Relaxed crystal structures

CoAl(BO3)2 (R-3), relaxed in HSEsol:
{"group": "R-3", "cell": {"a": 4.424, "c": 13.549}, "sites": [["Co", "3a", 0, 0, 0], ["Al", "3b", 0, 0, 0.5], ["B", "6c", 0, 0, 0.2524], ["O", "18f", -0.0006, 0.3092, 0.7495]]}

CoAl(BO3)2 (R32), no spin, relaxed in r2SCAN:
{"group": "R32", "cell": {"a": 4.459, "c": 27.406}, "sites": [["Co", "6c", 0, 0, 0.1253], ["Al", "6c", 0, 0, 0.3749], ["B", "3a", 0, 0, 0], ["B", "3b", 0, 0, 0.5], ["B", "6c", 0, 0, 0.2487], ["O", "9d", 0.6913, 0, 0], ["O", "9e", 0.692, 0, 0.5], ["O", "18f", 0.3071, -0.0026, 0.2498]]}

CoAl(BO3)2 (P21/c), no spin, relaxed in r2SCAN:
{"group": "P2_1/c", "cell": {"a": 6.882, "b": 4.459, "c": 5.243, "beta": 102.19}, "sites": [["Co", "2a", 0, 0, 0], ["Al", "2b", 0.5, 0, 0], ["B", "4e", 0.248, 0.0002, 0.5012], ["O", "4e", 0.4031, 0.1545, 0.6543], ["O", "4e", 0.0946, 0.1544, 0.3456], ["O", "4e", 0.2514, 0.6919, 0.5002]]}

CoAl(BO3)2 (P21/c), relaxed in r2SCAN:
{"group": "P2_1/c", "cell": {"a": 6.883, "b": 4.459, "c": 5.243, "beta": 102.2}, "sites": [["Co", "2a", 0, 0, 0], ["Al", "2b", 0.5, 0, 0], ["B", "4e", 0.2479, 0.0002, 0.5012], ["O", "4e", 0.4031, 0.1545, 0.6543], ["O", "4e", 0.0945, 0.1543, 0.3456], ["O", "4e", 0.2514, 0.6919, 0.5002]]}

BeSiB2O6 (Fdd2), relaxed in r2SCAN:
{"group": "Fdd2", "cell": {"a": 5.477, "b": 5.449, "c": 21.701}, "sites": [["Si", "8a", 0, 0, 0], ["B", "8a", 0, 0, 0.3413], ["B", "8a", 0, 0, 0.6692], ["Be", "8a", 0, 0, 0.842], ["O", "16b", -0.0235, 0.2252, 0.0515], ["O", "16b", -0.2169, 0.4798, 0.1262], ["O", "16b", -0.0165, 0.7145, 0.2073]]}

CoAl(BO3)2 (R32), relaxed in r2SCAN:
{"group": "R32", "cell": {"a": 4.459, "c": 27.404}, "sites": [["Co", "6c", 0, 0, 0.1253], ["Al", "6c", 0, 0, 0.3749], ["B", "3a", 0, 0, 0], ["B", "3b", 0, 0, 0.5], ["B", "6c", 0, 0, 0.2487], ["O", "9d", 0.6913, 0, 0], ["O", "9e", 0.692, 0, 0.5], ["O", "18f", 0.3071, -0.0026, 0.2498]]}

CoAl(BO3)2 (P2/c), relaxed in r2SCAN:
{"group": "P2/c", "cell": {"a": 5.248, "b": 4.462, "c": 6.876, "beta": 102.15}, "sites": [["Co", "2a", 0, 0, 0], ["Al", "2b", 0.5, 0.5, 0], ["B", "2f", 0.5, -0.0037, 0.25], ["B", "2e", 0, 0.4965, 0.25], ["O", "2f", 0.5, 0.6889, 0.25], ["O", "2e", 0, 0.8061, 0.25], ["O", "4g", 0.6528, 0.1548, 0.4032], ["O", "4g", 0.1556, 0.3471, 0.4051]]}
